Relaxed structures from a DFT study of these cases:
- Rh in place of one Ni atom 0.3 Å below the Ni/Si-terminated NiSi(111) surface; axes b < a < c
- Rh in place of one Ni atom 0.5 Å below the Ni/Si-terminated NiSi(111) surface; axes b < a < c
- Rh in place of one Ni atom 1.7 Å below the Ni/Si-terminated NiSi(111) surface; axes b < a < c
- Rh in place of one Ni atom 4.0 Å below the Ni/Si-terminated NiSi(111) surface; axes b < a < c

They can include metastable forms, forms that only their symmetry keeps from distorting, and reference structures, such as a clean host or a free molecule. Many lattices were held, and may come from another functional. Learned potentials proposed many of the starting structures, and made any amorphous part.

A slab (35 Ni, 1 Rh and 40 Si atoms), relaxed in rev-vdW-DF2 with the first 26 atoms held:
76
Lattice="10.154 0 0 -0.47 7.5943 0 0 0 24.3" pbc="T T F"
Si 8.977 0.833 5.5
Si 3.665 4.63 5.5
Ni 1.128 0.699 5.714
Ni 5.97 4.496 5.714
Si 5.958 2.223 5.849
Si 0.646 6.02 5.849
Si 3.379 1.497 5.925
Si 8.221 5.294 5.925
Ni 8.209 3.022 6.06
Ni 2.897 6.819 6.06
Si 0.36 2.887 6.274
Si 5.202 6.684 6.274
Ni 7.278 0.711 7.01
Ni 1.966 4.508 7.01
Ni 4.285 3.147 7.279
Ni 9.127 6.944 7.279
Si 1.049 0.97 8.015
Si 5.891 4.768 8.015
Ni 3.354 0.836 8.229
Ni 8.196 4.633 8.229
Si 5.605 1.635 8.44
Si 8.184 2.361 8.365
Si 0.293 5.432 8.44
Si 2.872 6.158 8.365
Ni 0.281 3.159 8.575
Ni 5.123 6.956 8.575
Si 2.584 3.021 8.773
Si 7.427 6.819 8.774
Ni 9.504 0.854 9.55
Ni 4.192 4.648 9.551
Ni 6.494 3.295 9.803
Ni 1.183 7.093 9.803
Si 3.243 1.139 10.523
Si 8.086 4.931 10.528
Ni 5.565 1.004 10.746
Ni 0.255 4.8 10.754
Si 7.816 1.779 10.948
Si 0.217 2.529 10.892
Si 2.505 5.574 10.948
Si 5.064 6.325 10.885
Ni 2.469 3.301 11.088
Ni 7.314 7.099 11.089
Si 4.788 3.178 11.32
Si 9.632 6.973 11.315
Ni 1.536 1.024 12.046
Ni 6.377 4.812 12.042
Ni 8.687 3.462 12.29
Ni 3.384 7.259 12.267
Si 5.453 1.285 13.066
Si 0.138 5.075 13.081
Ni 7.753 1.135 13.231
Ni 2.44 4.939 13.233
Si 2.408 2.677 13.418
Si 7.265 6.462 13.412
Si 9.984 1.956 13.5
Si 4.679 5.75 13.478
Ni 4.668 3.465 13.608
Ni 9.521 7.271 13.597
Si 6.984 3.314 13.788
Si 1.685 7.118 13.784
Ni 3.741 1.175 14.531
Ni 8.608 4.994 14.587
Ni 5.593 7.414 14.843
Ni 0.76 3.615 14.868
Si 7.661 1.298 15.649
Si 2.245 5.208 15.64
Ni 10.009 1.361 15.743
Ni 4.597 5.196 15.707
Si 2.107 2.1 16.033
Si 4.411 2.957 16.017
Si 6.916 5.94 16.034
Si 9.376 6.726 15.964
Ni 1.422 7.411 15.983
Rh 6.717 3.578 16.062
Si 9.051 3.341 16.235
Si 3.683 7.197 16.223

A slab (35 Ni, 1 Rh and 40 Si atoms), relaxed in rev-vdW-DF2 with the first 26 atoms held:
76
Lattice="10.154 0 0 -0.47 7.5943 0 0 0 24.3" pbc="T T F"
Si 8.977 0.833 5.5
Si 3.665 4.63 5.5
Ni 1.128 0.699 5.714
Ni 5.97 4.496 5.714
Si 5.958 2.223 5.849
Si 0.646 6.02 5.849
Si 3.379 1.497 5.925
Si 8.221 5.294 5.925
Ni 8.209 3.022 6.06
Ni 2.897 6.819 6.06
Si 0.36 2.887 6.274
Si 5.202 6.684 6.274
Ni 7.278 0.711 7.01
Ni 1.966 4.508 7.01
Ni 4.285 3.147 7.279
Ni 9.127 6.944 7.279
Si 1.049 0.97 8.015
Si 5.891 4.768 8.015
Ni 3.354 0.836 8.229
Ni 8.196 4.633 8.229
Si 5.605 1.635 8.44
Si 8.184 2.361 8.365
Si 0.293 5.432 8.44
Si 2.872 6.158 8.365
Ni 0.281 3.159 8.575
Ni 5.123 6.956 8.575
Si 2.584 3.019 8.773
Si 7.427 6.817 8.771
Ni 9.503 0.853 9.55
Ni 4.189 4.649 9.549
Ni 6.493 3.295 9.799
Ni 1.181 7.09 9.805
Si 3.238 1.137 10.528
Si 8.084 4.929 10.528
Ni 5.566 1.003 10.75
Ni 0.248 4.798 10.753
Si 7.818 1.781 10.949
Si 0.22 2.523 10.895
Si 2.501 5.573 10.946
Si 5.057 6.325 10.885
Ni 2.465 3.3 11.09
Ni 7.309 7.098 11.086
Si 4.784 3.175 11.309
Si 9.628 6.98 11.315
Ni 6.37 4.813 12.032
Ni 1.533 1.021 12.055
Ni 8.701 3.452 12.294
Ni 3.374 7.255 12.276
Si 5.434 1.285 13.069
Si 0.137 5.079 13.069
Ni 7.733 1.138 13.225
Ni 2.438 4.939 13.229
Si 2.39 2.68 13.422
Si 7.243 6.467 13.409
Si 9.98 1.944 13.538
Si 4.673 5.744 13.477
Ni 4.659 3.468 13.593
Ni 9.503 7.256 13.596
Si 6.978 3.321 13.777
Si 1.674 7.111 13.795
Ni 8.58 4.967 14.544
Ni 3.734 1.184 14.552
Ni 5.57 7.407 14.842
Ni 0.751 3.659 14.861
Si 7.477 1.416 15.628
Si 2.295 5.176 15.639
Ni 4.644 5.17 15.711
Rh 9.924 1.356 15.848
Si 2.094 2.112 16.043
Si 4.47 2.944 15.962
Ni 6.675 3.619 15.97
Si 6.914 5.907 16.012
Si 9.407 6.618 15.952
Ni 1.471 7.372 16
Si 3.712 7.175 16.241
Si 8.929 3.428 16.264

A slab (35 Ni, 1 Rh and 40 Si atoms), relaxed in rev-vdW-DF2 with the first 26 atoms held:
76
Lattice="10.154 0 0 -0.47 7.5943 0 0 0 24.3" pbc="T T F"
Si 8.977 0.833 5.5
Si 3.665 4.63 5.5
Ni 1.128 0.699 5.714
Ni 5.97 4.496 5.714
Si 5.958 2.223 5.849
Si 0.646 6.02 5.849
Si 3.379 1.497 5.925
Si 8.221 5.294 5.925
Ni 8.209 3.022 6.06
Ni 2.897 6.819 6.06
Si 0.36 2.887 6.274
Si 5.202 6.684 6.274
Ni 7.278 0.711 7.01
Ni 1.966 4.508 7.01
Ni 4.285 3.147 7.279
Ni 9.127 6.944 7.279
Si 1.049 0.97 8.015
Si 5.891 4.768 8.015
Ni 3.354 0.836 8.229
Ni 8.196 4.633 8.229
Si 5.605 1.635 8.44
Si 8.184 2.361 8.365
Si 0.293 5.432 8.44
Si 2.872 6.158 8.365
Ni 0.281 3.159 8.575
Ni 5.123 6.956 8.575
Si 2.585 3.018 8.772
Si 7.426 6.818 8.775
Ni 9.501 0.851 9.553
Ni 4.19 4.655 9.552
Ni 6.495 3.294 9.801
Ni 1.181 7.09 9.798
Si 3.247 1.129 10.529
Si 8.08 4.932 10.526
Ni 0.251 4.799 10.741
Ni 5.567 1.002 10.759
Si 0.221 2.528 10.879
Si 5.058 6.325 10.898
Si 7.816 1.777 10.955
Si 2.501 5.582 10.955
Ni 2.471 3.303 11.083
Ni 7.312 7.098 11.095
Si 4.79 3.176 11.309
Si 9.627 6.968 11.312
Ni 1.528 1.009 12.027
Ni 6.375 4.813 12.044
Ni 8.699 3.458 12.272
Ni 3.38 7.255 12.301
Si 5.48 1.278 13.083
Si 0.131 5.087 13.056
Ni 2.437 4.932 13.235
Ni 7.768 1.146 13.253
Si 2.393 2.679 13.394
Si 7.247 6.467 13.427
Si 10 1.941 13.466
Si 4.68 5.752 13.516
Ni 4.68 3.489 13.586
Ni 9.51 7.256 13.599
Si 7.004 3.339 13.799
Si 1.662 7.085 13.798
Ni 8.597 4.967 14.548
Rh 3.752 1.201 14.688
Ni 0.704 3.625 14.833
Ni 5.611 7.38 14.892
Si 2.277 5.128 15.633
Ni 9.9 1.345 15.687
Si 7.523 1.411 15.659
Ni 4.665 5.14 15.767
Si 1.921 2.111 16.002
Si 4.7 2.926 15.956
Ni 6.807 3.66 16.012
Si 6.962 5.927 16.032
Si 9.334 6.71 15.973
Ni 1.364 7.365 16.011
Si 9.025 3.365 16.252
Si 3.666 7.074 16.341

A slab (35 Ni, 1 Rh and 40 Si atoms), relaxed in rev-vdW-DF2 with the first 26 atoms held:
76
Lattice="10.154 0 0 -0.47 7.5943 0 0 0 24.3" pbc="T T F"
Si 8.977 0.833 5.5
Si 3.665 4.63 5.5
Ni 1.128 0.699 5.714
Ni 5.97 4.496 5.714
Si 5.958 2.223 5.849
Si 0.646 6.02 5.849
Si 3.379 1.497 5.925
Si 8.221 5.294 5.925
Ni 8.209 3.022 6.06
Ni 2.897 6.819 6.06
Si 0.36 2.887 6.274
Si 5.202 6.684 6.274
Ni 7.278 0.711 7.01
Ni 1.966 4.508 7.01
Ni 4.285 3.147 7.279
Ni 9.127 6.944 7.279
Si 1.049 0.97 8.015
Si 5.891 4.768 8.015
Ni 3.354 0.836 8.229
Ni 8.196 4.633 8.229
Si 5.605 1.635 8.44
Si 8.184 2.361 8.365
Si 0.293 5.432 8.44
Si 2.872 6.158 8.365
Ni 0.281 3.159 8.575
Ni 5.123 6.956 8.575
Si 2.587 3.025 8.777
Si 7.424 6.817 8.77
Ni 9.505 0.846 9.539
Ni 4.191 4.652 9.554
Ni 6.49 3.298 9.802
Ni 1.181 7.09 9.809
Si 3.245 1.136 10.524
Si 8.077 4.964 10.513
Ni 0.271 4.819 10.749
Ni 5.561 1.003 10.752
Si 7.8 1.748 10.925
Si 0.251 2.509 10.871
Si 5.049 6.33 10.891
Si 2.505 5.575 10.958
Ni 2.479 3.299 11.099
Ni 7.305 7.096 11.094
Si 4.791 3.173 11.321
Si 9.629 6.99 11.328
Ni 6.341 4.834 12.047
Ni 1.553 1.012 12.052
Rh 8.679 3.452 12.307
Ni 3.378 7.264 12.282
Si 5.439 1.276 13.083
Si 0.15 5.108 13.109
Ni 2.443 4.937 13.247
Ni 7.735 1.119 13.279
Si 2.396 2.673 13.434
Si 7.262 6.456 13.429
Si 10.029 1.926 13.53
Si 4.674 5.753 13.491
Ni 4.645 3.467 13.607
Ni 9.524 7.266 13.621
Si 1.694 7.115 13.804
Si 6.933 3.318 13.852
Ni 3.738 1.179 14.572
Ni 8.593 4.998 14.629
Ni 0.734 3.618 14.902
Ni 5.574 7.411 14.874
Si 7.552 1.379 15.674
Si 2.253 5.188 15.657
Ni 4.628 5.168 15.729
Ni 9.939 1.373 15.766
Si 2.075 2.11 16.042
Si 4.489 2.932 15.979
Ni 6.702 3.609 16.041
Si 6.896 5.906 16.04
Si 9.354 6.736 15.982
Ni 1.406 7.418 15.996
Si 8.973 3.366 16.271
Si 3.672 7.174 16.26
